Relaxed surfaces of La2Pd6B (R-3m)

Miller indices refer to the conventional cell with roughly a = 6.2 Å, c = 14.3 Å. A slab's termination, or an adsorbate's site, needn't be the most stable one. Unless it was free, the lattice is the bulk crystal's, which may come from another functional.

A (10-11) slab with C added as an adsorbate (2 B, 1 C, 4 La and 12 Pd atoms), relaxed in RPBE with the first 9 atoms held:
19
Lattice="6.0226 0 0 -2.7343 5.3661 0 0 0 23.4039" pbc="T T F"
La 0.241 3.543 6.495
Pd 4.612 0.865 6.626
Pd 1.602 0.862 6.7
Pd 3.247 3.548 6.7
B -2.702 5.346 7.916
La 3.212 1.722 9.136
Pd 0.199 1.795 9.207
Pd -1.174 4.41 9.192
Pd 1.779 4.374 9.207
Pd -1.182 2.76 11.59
Pd 0.293 5.167 11.59
Pd 1.748 2.619 11.684
La 0.001 0 11.974
B 3.357 1.634 12.768
C 3.808 1.357 14.157
Pd 1.85 0.574 14.399
La 0.54 3.359 14.35
Pd 3.616 3.458 14.399
Pd 5.238 0.481 15.163

A (10-11) slab with C added as an adsorbate (2 B, 1 C, 4 La and 12 Pd atoms), relaxed in RPBE with the first 9 atoms held:
19
Lattice="6.0226 0 0 -2.7343 5.3661 0 0 0 23.4039" pbc="T T F"
La 0.241 3.543 6.495
Pd 4.612 0.865 6.626
Pd 1.602 0.862 6.7
Pd 3.247 3.548 6.7
B -2.702 5.346 7.916
La 3.212 1.722 9.136
Pd 0.199 1.795 9.207
Pd -1.174 4.41 9.192
Pd 1.779 4.374 9.207
Pd -1.187 2.697 11.6
Pd 1.717 2.591 11.723
Pd 0.305 5.236 11.669
La 3.271 5.271 11.822
B 3.477 1.722 12.926
Pd 1.735 0.859 14.072
Pd 2.937 3.254 14.361
La -0.101 3.361 14.435
Pd 4.448 0.577 14.527
C -2.489 5.113 14.684

A (10-11) slab (2 B, 4 La and 12 Pd atoms), relaxed in RPBE with the first 9 atoms held:
18
Lattice="6.0226 0 0 -2.7343 5.3661 0 0 0 23.4039" pbc="T T F"
La 0.241 3.543 6.495
Pd 4.612 0.865 6.626
Pd 1.602 0.862 6.7
Pd 3.247 3.548 6.7
B -2.702 5.346 7.916
La 3.212 1.722 9.136
Pd 0.199 1.795 9.207
Pd -1.174 4.41 9.192
Pd 1.779 4.374 9.207
Pd 1.711 2.642 11.701
Pd -1.236 2.667 11.698
Pd 0.351 5.257 11.698
La -2.657 5.319 11.773
B 3.228 1.713 12.988
Pd 1.678 0.812 14.215
Pd 3.327 3.502 14.215
Pd 4.68 0.823 14.264
La 0.317 3.497 14.405

A (10-11) slab with CH3 added as an adsorbate (2 B, 1 C, 3 H, 4 La and 12 Pd atoms), relaxed in RPBE with the first 9 atoms held:
22
Lattice="6.0226 0 0 -2.7343 5.3661 0 0 0 23.4039" pbc="T T F"
La 0.241 3.543 6.495
Pd 4.612 0.865 6.626
Pd 1.602 0.862 6.7
Pd 3.247 3.548 6.7
B -2.702 5.346 7.916
La 3.212 1.722 9.136
Pd 0.199 1.795 9.207
Pd -1.174 4.41 9.192
Pd 1.779 4.374 9.207
Pd 1.743 2.608 11.705
Pd -1.21 2.694 11.739
Pd 0.363 5.185 11.669
La -2.655 5.302 11.728
B 3.306 1.627 12.906
Pd 1.741 0.721 14.101
Pd 4.735 0.722 14.196
Pd 3.364 3.363 14.264
La 0.367 3.42 14.428
C 2.744 3.608 16.352
H 1.94 4.335 16.576
H 2.469 2.619 16.746
H 3.61 3.974 16.918

A (10-11) slab with CH3 added as an adsorbate (2 B, 1 C, 3 H, 4 La and 12 Pd atoms), relaxed in RPBE with the first 9 atoms held:
22
Lattice="6.0226 0 0 -2.7343 5.3661 0 0 0 23.4039" pbc="T T F"
La 0.241 3.543 6.495
Pd 4.612 0.865 6.626
Pd 1.602 0.862 6.7
Pd 3.247 3.548 6.7
B -2.702 5.346 7.916
La 3.212 1.722 9.136
Pd 0.199 1.795 9.207
Pd -1.174 4.41 9.192
Pd 1.779 4.374 9.207
Pd 1.664 2.645 11.678
Pd -1.261 2.658 11.696
La -2.668 5.314 11.724
Pd 0.367 5.226 11.756
B 3.16 1.702 12.927
Pd 1.59 0.792 14.127
Pd 3.182 3.483 14.12
Pd 4.546 0.78 14.314
La 0.169 3.425 14.437
C 5.151 1.281 16.363
H 0.164 1.618 16.56
H 4.435 2.018 16.755
H 5.047 0.353 16.938
